Relaxed structures from a DFT study of Zr on S's site in free-standing monolayer 1T-ZrS2

They can include metastable forms and reference structures, such as a clean host or a free molecule. Learned potentials proposed many of the starting structures, and made any amorphous part.

A slab (S71Zr37), relaxed in HSE06:
108
Lattice="22.0655 0 0 -11.0328 19.1093 0 0 0 19" pbc="T T F"
S 14.541 4.366 7.426
S 7.374 16.779 7.427
S 16.598 1.089 7.523
S 0.14 4.327 7.55
S 12.839 1.085 7.589
S 11 4.263 7.646
S 12.854 7.448 7.641
S 16.575 7.431 7.63
S 11.026 10.612 7.644
S 14.721 10.621 7.645
S 5.514 13.765 7.646
S 9.2 13.778 7.641
S 12.881 13.808 7.645
S 3.682 16.946 7.589
S -0.011 16.98 7.638
S 11.046 17.009 7.63
S 1.877 1.101 7.653
S 5.519 1.079 7.702
S 9.176 1.074 7.671
S 20.188 1.19 7.682
S 18.48 4.148 7.681
S 3.709 4.24 7.678
S 7.345 4.249 7.681
S -1.785 7.445 7.652
S 5.511 7.428 7.679
S 9.185 7.433 7.676
S 1.849 7.462 7.677
S -3.64 10.621 7.661
S 0.016 10.61 7.702
S 3.675 10.606 7.681
S 7.352 10.607 7.676
S -5.489 13.817 7.667
S -1.827 13.801 7.685
S 1.841 13.78 7.67
S -7.333 17.016 7.662
S -3.672 16.997 7.685
Zr 16.302 3.362 8.643
Zr 7.385 18.807 8.644
Zr 14.719 0.005 8.93
Zr 0.011 0.111 9.031
Zr -1.506 3.377 9.015
Zr -3.576 6.324 9.03
Zr -5.46 9.545 9.048
Zr 1.823 15.92 9.049
Zr -9.174 15.978 9.049
Zr -0.012 19.098 9.049
Zr 3.645 0.046 9.109
Zr 7.336 0.008 9.127
Zr 5.475 3.211 9.137
Zr 9.139 3.198 9.111
Zr 12.767 3.192 9.07
Zr 3.601 6.325 9.107
Zr 7.304 6.369 9.118
Zr 11.006 6.387 9.108
Zr 14.704 6.472 9.068
Zr -1.815 9.503 9.108
Zr 1.841 9.506 9.137
Zr 5.491 9.51 9.117
Zr 9.176 9.544 9.103
Zr 12.873 9.583 9.062
Zr -3.665 12.73 9.117
Zr -0.002 12.719 9.127
Zr 3.662 12.686 9.111
Zr 7.357 12.707 9.108
Zr 11.058 12.726 9.062
Zr -7.332 12.753 9.062
Zr 5.471 15.83 9.07
Zr -5.518 15.94 9.117
Zr -1.85 15.918 9.113
Zr 9.28 15.867 9.068
Zr 1.838 3.254 9.21
Zr 0.06 6.334 9.21
S 14.825 2.185 10.309
S 5.627 18.116 10.309
S 16.515 5.181 10.354
S 1.906 18.086 10.442
S 9.067 18.081 10.355
S 11.059 2.114 10.516
S 9.203 5.31 10.542
S 12.889 5.302 10.482
S -3.687 8.466 10.513
S 11.05 8.508 10.524
S 14.725 8.5 10.509
S -5.518 11.667 10.512
S -1.837 11.671 10.548
S 5.523 11.685 10.542
S 9.216 11.685 10.524
S 12.882 11.684 10.509
S -7.365 14.866 10.512
S -3.671 14.866 10.546
S 0.027 14.887 10.528
S 3.683 14.889 10.516
S 7.359 14.881 10.482
S 11.046 14.872 10.509
S -9.222 18.053 10.513
S -5.521 18.052 10.548
S -1.804 18.058 10.528
S -0.005 2.024 10.632
S 3.685 2.124 10.612
S 7.372 2.126 10.563
S 5.538 5.312 10.575
S -1.927 5.353 10.631
S 0.005 8.499 10.612
S 3.692 8.51 10.575
S 7.361 8.496 10.553
S 1.85 11.691 10.563
S 1.963 5.38 10.71
Zr 0.014 4.255 11.574

A slab (S71Zr37, charge +1, net moment 1 μB), relaxed in HSE06:
108
Lattice="22.0655 0 0 -11.0328 19.1093 0 0 0 19" pbc="T T F"
S 20.101 1.057 7.819
S -0.058 4.357 7.818
S 3.997 4.466 7.87
S 11.002 16.599 7.87
S 18.254 4.324 8.009
S 5.567 1.026 8.088
S 16.457 1.093 8.106
S -1.912 7.495 8.104
S 1.903 7.497 8.084
S 7.33 16.898 8.086
S -7.299 16.96 8.088
S 9.216 1.073 8.224
S 12.846 1.079 8.232
S 7.459 4.289 8.183
S 14.691 4.265 8.24
S 16.523 7.438 8.239
S 5.604 7.507 8.2
S -3.705 10.63 8.23
S 3.729 10.633 8.221
S -0.011 10.651 8.182
S 5.528 13.749 8.222
S 9.172 13.687 8.2
S 12.886 13.69 8.182
S -5.515 13.776 8.223
S -1.848 13.807 8.24
S 1.836 13.803 8.227
S -3.661 16.977 8.202
S -0.009 16.992 8.24
S 3.642 16.978 8.183
S 11.056 4.265 8.272
S 9.238 7.446 8.288
S 12.878 7.427 8.297
S 7.386 10.598 8.28
S 11.042 10.57 8.288
S 14.706 10.587 8.271
S 1.69 1.147 8.359
Zr 2.011 3.552 8.946
Zr 10.801 18.777 8.945
Zr 20.1 3.258 9.142
Zr -0.008 6.454 9.388
Zr 7.279 19.075 9.39
Zr 5.514 3.168 9.47
Zr -9.181 15.934 9.47
Zr 7.348 0.008 9.596
Zr 16.508 3.172 9.619
Zr -3.687 6.412 9.618
Zr 3.782 6.477 9.569
Zr -1.847 9.586 9.61
Zr 1.843 9.59 9.56
Zr 9.154 15.781 9.569
Zr -5.526 15.927 9.596
Zr 5.488 15.903 9.562
Zr -7.32 19.089 9.559
Zr 3.646 19.1 9.612
Zr 11.019 0.002 9.682
Zr 9.173 3.18 9.679
Zr 12.847 3.189 9.693
Zr 7.389 6.356 9.677
Zr 11.045 6.364 9.735
Zr 14.713 6.368 9.709
Zr 12.883 9.547 9.735
Zr 5.555 9.577 9.714
Zr 16.534 9.573 9.691
Zr 3.668 12.745 9.659
Zr 7.355 12.695 9.715
Zr 11.062 12.717 9.678
Zr -7.361 12.76 9.678
Zr -3.686 12.751 9.681
Zr -0.009 12.757 9.657
Zr -1.853 15.932 9.673
Zr 1.82 15.924 9.658
Zr 9.219 9.54 9.757
S 18.561 2.123 10.798
S 3.553 2.304 10.773
S -1.752 5.16 10.797
S 1.798 5.209 10.767
S -9.413 18.064 10.773
S 9.26 18.133 10.768
Zr 1.271 1.388 10.946
S 7.295 2.133 11.025
S 5.488 5.298 11.003
S 0.015 8.425 10.96
S -7.393 14.91 11.025
S 11.028 14.892 11.003
S -5.57 18.078 11.049
S 5.583 18.069 10.962
S 11.038 2.116 11.12
S 14.764 2.1 11.075
S 9.183 5.292 11.139
S 16.616 5.27 11.066
S -3.631 8.458 11.074
S 3.646 8.48 11.055
S 7.351 8.479 11.146
S -5.508 11.677 11.118
S -1.83 11.658 11.086
S 1.832 11.651 11.066
S 5.498 11.688 11.137
S 9.204 11.688 11.146
S 12.881 11.695 11.138
S -3.707 14.883 11.086
S 0 14.863 11.1
S 3.697 14.882 11.067
S 7.351 14.896 11.056
S -1.871 18.062 11.086
S 1.86 18.05 11.087
S 12.897 5.288 11.152
S 11.054 8.481 11.182
S 14.741 8.481 11.151

A slab (S71Zr37), relaxed in HSE06:
108
Lattice="22.0655 0 0 -11.0328 19.1093 0 0 0 19" pbc="T T F"
S 0 4.361 7.554
S 1.807 1.011 7.899
S 20.259 1.01 7.899
S 3.799 4.365 7.937
S 18.267 4.365 7.938
S -1.887 7.518 7.997
S 1.887 7.518 7.996
S 11.033 16.789 8.013
S 5.526 1.078 8.076
S 16.539 1.078 8.076
S 5.545 7.472 8.148
S 16.521 7.472 8.148
S 0 10.657 8.135
S -7.372 16.934 8.13
S 7.372 16.934 8.13
S 9.199 1.086 8.169
S 12.867 1.086 8.169
S 7.37 4.274 8.153
S 11.033 4.272 8.201
S 14.696 4.274 8.153
S 9.201 7.45 8.231
S 12.865 7.45 8.231
S -3.704 10.639 8.174
S 3.704 10.639 8.174
S 7.372 10.618 8.234
S 14.694 10.618 8.234
S -5.532 13.785 8.202
S -1.843 13.813 8.19
S 1.843 13.813 8.19
S 5.532 13.785 8.202
S 9.204 13.765 8.233
S 12.861 13.765 8.233
S -3.676 16.992 8.159
S 0 17.002 8.185
S 3.676 16.992 8.159
S 11.033 10.615 8.268
Zr -1.787 3.265 9.012
Zr 1.786 3.265 9.011
Zr 11.033 18.88 9.172
Zr 0 6.287 9.275
Zr 3.675 0.034 9.451
Zr 18.39 0.034 9.451
Zr 5.463 3.222 9.521
Zr 16.602 3.222 9.521
Zr -3.609 6.362 9.475
Zr 3.61 6.362 9.475
Zr -1.811 9.522 9.534
Zr 1.811 9.522 9.534
Zr 7.346 0.031 9.569
Zr 11.033 0.026 9.614
Zr 14.719 0.031 9.569
Zr 9.175 3.21 9.619
Zr 12.89 3.21 9.619
Zr 7.316 6.372 9.617
Zr 14.75 6.372 9.617
Zr -5.481 9.525 9.634
Zr 5.481 9.526 9.634
Zr -3.663 12.729 9.627
Zr 0 12.737 9.621
Zr 3.663 12.729 9.627
Zr -9.144 15.863 9.629
Zr -5.502 15.935 9.574
Zr -1.837 15.935 9.613
Zr 1.837 15.935 9.613
Zr 5.502 15.935 9.575
Zr 9.143 15.864 9.629
Zr 11.033 6.367 9.659
Zr 9.186 9.537 9.689
Zr 12.88 9.537 9.689
Zr -7.331 12.7 9.663
Zr 7.331 12.7 9.663
Zr 11.033 12.715 9.709
S 3.457 2.19 10.768
S 18.608 2.19 10.768
S -1.794 5.201 10.835
S 1.794 5.202 10.835
S -9.298 18.161 10.849
S 9.298 18.16 10.849
S 0 8.361 10.904
S 7.284 2.144 10.992
S 11.033 2.138 11.042
S 14.781 2.144 10.992
S 5.444 5.291 10.983
S 16.621 5.291 10.983
S -3.621 8.452 10.994
S 3.621 8.452 10.994
S -1.828 11.649 11.026
S 1.828 11.649 11.026
S -3.69 14.889 11.039
S 0 14.88 11.047
S 3.69 14.889 11.039
S -5.587 18.106 10.959
S -1.866 18.079 11.025
S 1.866 18.079 11.025
S 5.587 18.106 10.959
S 9.168 5.305 11.067
S 12.897 5.305 11.067
S 7.319 8.475 11.085
S 11.033 8.483 11.117
S 14.747 8.475 11.085
S -5.495 11.676 11.081
S 5.495 11.676 11.081
S 9.177 11.679 11.122
S 12.889 11.679 11.122
S -7.344 14.899 11.066
S 7.344 14.899 11.066
S 11.033 14.903 11.069
Zr 0.001 3.679 11.446

A slab (S71Zr37, charge -1, net moment 1 μB), relaxed in HSE06:
108
Lattice="22.0655 0 0 -11.0328 19.1093 0 0 0 19" pbc="T T F"
S 20.053 1.072 7.837
S -0.094 4.394 7.839
S 3.965 4.443 7.883
S 11.005 16.639 7.88
S 16.456 1.087 8.127
S 18.342 4.273 8.109
S -1.906 7.498 8.128
S 1.883 7.515 8.081
S 7.304 16.905 8.08
S 5.556 1.004 8.161
S 7.44 4.264 8.194
S 5.6 7.506 8.167
S 3.713 10.64 8.214
S 7.38 10.601 8.246
S -0.022 10.657 8.206
S 9.17 13.691 8.165
S 12.898 13.719 8.191
S 1.823 13.81 8.237
S 5.512 13.758 8.213
S -7.285 16.981 8.159
S 3.631 16.985 8.206
S 9.203 1.058 8.264
S 12.841 1.07 8.263
S 11.054 4.249 8.279
S 14.699 4.252 8.253
S 9.238 7.439 8.262
S 12.886 7.422 8.275
S 16.539 7.437 8.253
S -3.7 10.638 8.262
S 11.047 10.573 8.261
S 14.718 10.596 8.277
S -5.509 13.794 8.262
S -1.856 13.817 8.282
S -3.668 16.982 8.271
S -0.022 16.994 8.283
S 1.759 1.109 8.368
Zr 1.943 3.527 8.967
Zr 10.79 18.85 8.966
Zr -1.803 3.164 9.34
Zr 0.001 6.45 9.428
Zr 7.287 19.069 9.425
Zr 5.472 3.159 9.511
Zr 3.762 6.457 9.537
Zr 9.16 15.809 9.535
Zr -9.196 15.976 9.507
Zr 16.571 3.179 9.623
Zr 7.376 6.349 9.649
Zr -3.661 6.353 9.624
Zr 1.846 9.587 9.576
Zr 11.06 12.732 9.646
Zr 5.492 15.903 9.575
Zr 7.346 0.015 9.674
Zr 11.024 0.007 9.728
Zr 14.69 0.002 9.653
Zr 9.168 3.187 9.697
Zr 12.87 3.189 9.716
Zr 11.045 6.363 9.717
Zr 14.725 6.362 9.701
Zr 9.217 9.541 9.718
Zr 12.883 9.547 9.715
Zr -1.851 9.571 9.652
Zr 5.552 9.571 9.689
Zr 16.544 9.554 9.713
Zr -3.688 12.744 9.726
Zr 3.672 12.743 9.663
Zr 7.359 12.701 9.687
Zr -0.008 12.751 9.684
Zr 14.695 12.761 9.694
Zr -5.535 15.925 9.671
Zr -1.853 15.932 9.727
Zr 1.824 15.925 9.685
Zr -7.319 19.088 9.679
S 3.523 2.33 10.832
S 1.811 5.226 10.792
S -9.452 18.079 10.83
S 9.251 18.113 10.789
Zr 1.218 1.419 10.942
S 18.549 2.078 10.882
S -1.72 5.192 10.883
S 5.485 5.317 11
S 0.027 8.439 10.994
S 3.656 8.474 11.047
S 7.361 14.891 11.045
S 11.009 14.886 10.997
S 5.578 18.051 10.992
S 11.039 2.129 11.146
S 14.772 2.112 11.098
S 7.293 2.152 11.074
S 9.179 5.308 11.139
S 16.613 5.271 11.094
S -3.638 8.447 11.097
S 7.356 8.48 11.118
S -5.519 11.67 11.143
S -1.827 11.657 11.132
S 1.842 11.653 11.084
S 5.509 11.682 11.129
S 9.206 11.684 11.116
S 12.864 11.691 11.137
S -7.412 14.902 11.071
S -3.701 14.872 11.145
S 0.007 14.859 11.141
S 3.702 14.872 11.083
S 1.863 18.047 11.132
S -1.859 18.062 11.147
S 12.898 5.3 11.152
S 11.046 8.486 11.163
S 14.731 8.475 11.151
S -5.552 18.067 11.151

A slab (S71Zr37, charge +2, net moment 2 μB), relaxed in rev-vdW-DF2:
108
Lattice="21.9866 0 0 -10.9933 19.041 0 0 0 19" pbc="T T F"
S 1.948 0.994 7.573
S 20.079 1.105 7.797
S -0.077 4.27 7.796
S 3.847 4.319 7.919
S 11.005 16.722 7.91
S 5.603 1.104 7.995
S 18.127 4.341 8.014
S -7.313 16.814 7.986
S 16.426 1.119 8.125
S -1.917 7.428 8.116
S 1.875 7.415 8.083
S -3.64 16.915 8.13
S 7.34 16.887 8.087
S 9.196 1.112 8.215
S 12.813 1.112 8.24
S 7.416 4.29 8.225
S -3.717 10.562 8.225
S 0.004 10.573 8.163
S 3.71 10.566 8.22
S 12.816 13.644 8.21
S -5.524 13.697 8.201
S -1.836 13.732 8.179
S 1.857 13.741 8.194
S 5.53 13.722 8.222
S 9.181 13.701 8.248
S 0.018 16.944 8.186
S 3.671 16.929 8.172
S 10.996 4.277 8.347
S 14.612 4.282 8.299
S 5.554 7.411 8.253
S 16.42 7.414 8.292
S 7.367 10.556 8.323
S 14.617 10.55 8.334
S 9.182 7.412 8.383
S 12.799 7.416 8.402
S 10.995 10.553 8.376
Zr 1.862 3.171 8.893
Zr -10.975 19.016 8.885
Zr 19.968 3.281 9.133
Zr -7.261 19.002 9.162
Zr 18.313 0 9.42
Zr -0.004 6.356 9.413
Zr 5.554 3.213 9.48
Zr 12.82 15.794 9.464
Zr 3.655 6.325 9.575
Zr -1.823 9.527 9.6
Zr 1.838 9.513 9.603
Zr 0.013 12.691 9.626
Zr -5.466 15.842 9.566
Zr -1.814 15.857 9.598
Zr 1.842 15.859 9.632
Zr 5.507 15.866 9.609
Zr 9.178 15.886 9.573
Zr -3.628 19.027 9.575
Zr 3.663 19.03 9.614
Zr 16.423 3.169 9.677
Zr -3.694 6.408 9.67
Zr 5.493 9.513 9.729
Zr 16.471 9.538 9.75
Zr -3.652 12.684 9.65
Zr 3.676 12.688 9.671
Zr 7.334 12.702 9.729
Zr 0.014 19.036 9.664
Zr 9.165 3.168 9.769
Zr 12.8 3.181 9.764
Zr 7.331 6.366 9.787
Zr 14.642 6.356 9.826
Zr 9.154 9.524 9.839
Zr -7.322 12.691 9.752
Zr 10.977 12.681 9.776
Zr 10.988 6.353 9.872
Zr 12.818 9.522 9.864
S 3.468 2.088 10.772
S 18.512 2.142 10.848
S 1.728 4.987 10.751
S -1.76 5.116 10.844
S -9.234 18.156 10.762
S 9.378 18.226 10.751
S -5.642 18.063 10.878
S 0.004 8.349 10.986
S -7.354 14.91 11.036
S 5.601 18.036 10.995
S 7.227 2.085 11.05
S 14.708 2.078 11.141
S 5.396 5.187 11.067
S -3.606 8.442 11.13
S 3.605 8.376 11.08
S -1.816 11.616 11.079
S 1.823 11.6 11.081
S -3.68 14.843 11.06
S 0 14.808 11.072
S 3.692 14.834 11.085
S 7.379 14.903 11.081
S 11.036 14.947 11.058
S -1.872 17.975 11.067
S 1.858 17.977 11.091
S 10.987 2.072 11.187
S 16.557 5.254 11.155
S 7.278 8.451 11.244
S 5.48 11.646 11.159
S -5.463 11.664 11.172
S 9.15 11.688 11.24
S 12.834 11.697 11.241
S 9.112 5.254 11.253
S 12.838 5.256 11.274
S 10.981 8.473 11.31
S 14.695 8.474 11.266
Zr 1.221 1.398 11.427

A slab (S127Zr65, charge +2, net moment 2 μB), relaxed in r2SCAN+rVV10:
192
Lattice="29.4268 0 0 -14.7134 25.4843 0 0 0 19" pbc="T T F"
S 2.005 1.067 7.508
S 27.421 1.125 7.721
S -0.074 4.315 7.797
S 14.658 23.084 7.79
S -10.974 23.264 7.897
S 3.866 4.313 8.037
S 25.574 4.333 8.046
S 5.641 1.163 8.099
S -1.917 7.486 8.124
S 1.905 7.474 8.144
S 16.531 19.998 8.122
S 23.835 1.103 8.222
S -9.175 20.099 8.169
S 11.042 23.342 8.208
S -7.284 23.38 8.183
S 23.832 7.452 8.312
S -3.725 10.636 8.29
S 0.015 10.65 8.251
S -5.542 13.788 8.347
S -1.835 13.813 8.321
S -7.361 16.942 8.305
S 18.37 16.908 8.332
S -3.665 16.983 8.326
S 12.853 20.126 8.314
S -5.481 20.165 8.27
S 9.244 1.129 8.388
S 20.211 1.087 8.426
S 7.391 4.275 8.438
S 22.005 4.276 8.37
S 5.586 7.435 8.396
S 3.741 10.633 8.361
S 22.017 10.608 8.407
S 1.881 13.819 8.367
S 20.197 13.76 8.414
S 14.686 16.928 8.415
S 0.033 17.001 8.369
S 3.723 16.999 8.431
S -1.803 20.194 8.362
S 1.876 20.195 8.418
S 5.552 20.182 8.439
S 9.22 20.164 8.414
S -3.629 23.401 8.355
S 0.029 23.396 8.438
S 3.696 23.384 8.444
S 7.363 23.367 8.373
S 12.892 1.107 8.49
S 16.552 1.095 8.502
S 18.36 4.267 8.516
S 20.176 7.437 8.48
S 7.399 10.61 8.52
S 18.349 10.597 8.523
S 5.567 13.808 8.465
S 9.221 13.794 8.548
S 16.52 13.759 8.498
S 7.393 16.99 8.484
S 11.044 16.979 8.494
S 11.027 4.272 8.568
S 14.698 4.27 8.578
S 9.205 7.424 8.578
S 12.855 7.431 8.628
S 16.517 7.432 8.586
S 11.037 10.602 8.608
S 14.686 10.598 8.601
S 12.864 13.777 8.559
Zr -14.694 25.458 8.586
Zr 1.838 3.195 8.951
Zr 27.469 3.265 9.14
Zr -10.974 25.439 9.139
Zr 16.567 22.199 9.275
Zr -0.015 6.4 9.411
Zr 25.749 0.043 9.473
Zr -9.159 22.257 9.509
Zr -3.697 6.42 9.642
Zr -1.84 9.578 9.641
Zr 12.939 22.309 9.578
Zr 5.505 3.2 9.672
Zr 23.873 3.204 9.701
Zr 3.647 6.36 9.655
Zr 1.836 9.567 9.678
Zr 0.007 12.755 9.747
Zr -11.01 19.082 9.664
Zr -7.334 19.09 9.674
Zr -5.495 22.287 9.691
Zr -7.339 25.465 9.671
Zr 22.074 0.008 9.787
Zr 22.058 6.387 9.844
Zr 23.895 9.575 9.778
Zr -7.357 12.744 9.837
Zr -3.674 12.749 9.757
Zr 3.685 12.747 9.84
Zr -5.506 15.921 9.765
Zr -1.827 15.931 9.773
Zr 1.854 15.934 9.825
Zr 20.237 15.912 9.791
Zr -3.659 19.108 9.754
Zr 0.017 19.117 9.819
Zr 14.718 19.084 9.751
Zr -1.824 22.298 9.825
Zr 9.227 22.319 9.772
Zr 14.718 0.002 9.925
Zr 18.396 0.006 9.902
Zr 20.217 3.198 9.89
Zr 7.337 6.374 9.949
Zr 5.507 9.549 9.867
Zr 20.222 9.56 9.925
Zr 18.389 12.736 9.931
Zr 5.53 15.934 9.906
Zr 12.875 15.919 9.946
Zr 16.559 15.914 9.865
Zr 3.695 19.12 9.871
Zr 7.376 19.126 9.894
Zr 11.052 19.13 9.877
Zr 1.852 22.304 9.874
Zr 5.534 22.306 9.861
Zr -3.672 25.482 9.852
Zr 9.18 3.171 9.953
Zr 12.865 3.185 9.998
Zr 16.544 3.188 9.988
Zr 18.383 6.377 9.985
Zr 9.187 9.553 10.027
Zr 16.544 9.556 10.025
Zr 7.355 12.742 9.961
Zr 11.031 12.739 10.029
Zr 14.711 12.737 10.012
Zr 9.205 15.933 9.957
Zr 11.021 6.363 10.057
Zr 14.704 6.371 10.056
Zr 12.865 9.552 10.073
S -12.96 24.505 10.517
S 13.28 24.822 10.69
S 3.219 1.968 10.8
S 1.707 5.042 10.759
S -1.764 5.151 10.827
S 25.974 2.17 10.876
S -11.094 21.328 10.907
S -9.384 24.453 10.856
S -0.016 8.371 11.008
S 14.834 21.388 10.975
S -3.623 8.453 11.127
S -9.195 18.102 11.147
S -7.427 21.268 11.062
S 9.375 24.524 11.103
Zr 0.731 1.161 11.231
S 7.198 2.053 11.188
S 22.174 2.135 11.23
S 5.352 5.206 11.195
S 24.004 5.291 11.156
S 3.586 8.399 11.164
S -1.829 11.631 11.154
S 1.807 11.619 11.19
S -5.483 11.671 11.232
S -0.008 14.842 11.221
S -7.34 14.889 11.238
S -3.672 14.86 11.205
S -1.851 18.048 11.222
S -5.537 18.072 11.171
S 16.591 18.132 11.192
S -3.721 21.236 11.196
S 11.18 21.378 11.166
S -5.606 24.394 11.175
S 20.29 5.303 11.346
S 22.128 8.492 11.289
S 5.467 11.653 11.327
S 20.268 11.698 11.337
S 3.661 14.854 11.295
S 18.422 14.912 11.302
S 1.838 18.049 11.278
S 5.535 18.076 11.328
S 9.235 18.11 11.347
S 12.94 18.133 11.296
S -0.006 21.23 11.279
S 3.71 21.252 11.307
S 7.439 21.301 11.277
S -1.869 24.397 11.306
S 1.859 24.413 11.34
S 5.593 24.446 11.289
S 10.985 2.069 11.372
S 14.712 2.095 11.409
S 18.438 2.115 11.367
S 9.114 5.265 11.421
S 16.575 5.294 11.448
S 7.272 8.467 11.39
S 18.429 8.499 11.419
S 9.163 11.686 11.446
S 16.58 11.705 11.429
S 7.347 14.882 11.38
S 11.046 14.905 11.419
S 14.746 14.916 11.38
S 12.855 5.279 11.478
S 10.999 8.486 11.492
S 14.722 8.494 11.492
S 12.875 11.701 11.477

A slab (S71Zr37, charge +1, net moment 1 μB), relaxed in rev-vdW-DF2:
108
Lattice="21.9866 0 0 -10.9933 19.041 0 0 0 19" pbc="T T F"
S 20.033 1.036 7.749
S -0.044 4.352 7.746
S 4.01 4.474 7.848
S 10.955 16.505 7.849
S 18.161 4.325 7.952
S 5.554 1.036 8.054
S 16.39 1.093 8.063
S -1.913 7.475 8.064
S 1.921 7.471 8.07
S 7.316 16.815 8.07
S -7.281 16.884 8.054
S 9.183 1.085 8.203
S 12.796 1.082 8.205
S 7.447 4.294 8.18
S 14.629 4.259 8.218
S 16.452 7.416 8.218
S 5.591 7.488 8.226
S -3.7 10.591 8.205
S 0 10.609 8.16
S 3.734 10.589 8.236
S 9.136 13.628 8.227
S 12.83 13.62 8.181
S -5.509 13.719 8.203
S 1.843 13.746 8.212
S 5.522 13.686 8.236
S -1.841 13.752 8.209
S -3.65 16.918 8.168
S -0.005 16.933 8.208
S 3.638 16.909 8.16
S 1.677 1.147 8.332
S 11.013 4.266 8.273
S 9.206 7.428 8.317
S 12.818 7.409 8.31
S 10.996 10.528 8.317
S 14.638 10.544 8.273
S 7.364 10.558 8.319
Zr 2.015 3.555 8.892
Zr 10.756 18.69 8.898
Zr 20.018 3.254 9.056
Zr -0.011 6.44 9.354
Zr 7.243 19.003 9.352
Zr 5.513 3.172 9.484
Zr -9.151 15.855 9.484
Zr -7.269 19.006 9.514
Zr 7.327 0.009 9.581
Zr 16.444 3.162 9.606
Zr -3.677 6.392 9.608
Zr 3.769 6.448 9.604
Zr -1.841 9.555 9.596
Zr 1.839 9.554 9.574
Zr 9.125 15.725 9.606
Zr 5.47 15.845 9.574
Zr -5.505 15.865 9.582
Zr 1.814 15.865 9.65
Zr 3.631 19.032 9.595
Zr 10.98 0.002 9.674
Zr 9.138 3.171 9.7
Zr 12.796 3.181 9.698
Zr 7.365 6.337 9.719
Zr 14.66 6.346 9.716
Zr 16.469 9.543 9.698
Zr -7.338 12.715 9.7
Zr -3.672 12.705 9.675
Zr -0.007 12.711 9.65
Zr 3.658 12.698 9.687
Zr 11.02 12.667 9.72
Zr -1.845 15.875 9.653
Zr 11.005 6.343 9.78
Zr 5.537 9.54 9.774
Zr 9.185 9.507 9.819
Zr 12.835 9.513 9.78
Zr 7.332 12.649 9.776
S 18.522 2.12 10.761
S 3.527 2.287 10.775
S -1.735 5.115 10.762
S 1.762 5.15 10.767
S -9.376 18.016 10.78
S 9.246 18.113 10.769
Zr 1.237 1.402 10.936
S 0.007 8.378 10.968
S 5.574 18.02 10.968
S 7.266 2.113 11.056
S 11.004 2.099 11.144
S 14.722 2.087 11.084
S 16.566 5.245 11.078
S 5.462 5.261 11.054
S -3.608 8.422 11.085
S 3.612 8.441 11.11
S -5.477 11.636 11.144
S -1.825 11.614 11.096
S 1.813 11.609 11.096
S -3.692 14.836 11.092
S -0.005 14.812 11.108
S 3.678 14.84 11.096
S -7.358 14.866 11.056
S 7.32 14.865 11.111
S 11 14.853 11.055
S -5.566 18.023 11.051
S -1.869 17.994 11.091
S 1.855 17.988 11.095
S 9.148 5.261 11.195
S 12.863 5.259 11.191
S 7.321 8.442 11.224
S 14.702 8.445 11.191
S 5.466 11.654 11.205
S 9.175 11.653 11.224
S 12.843 11.661 11.195
S 11.021 8.446 11.254
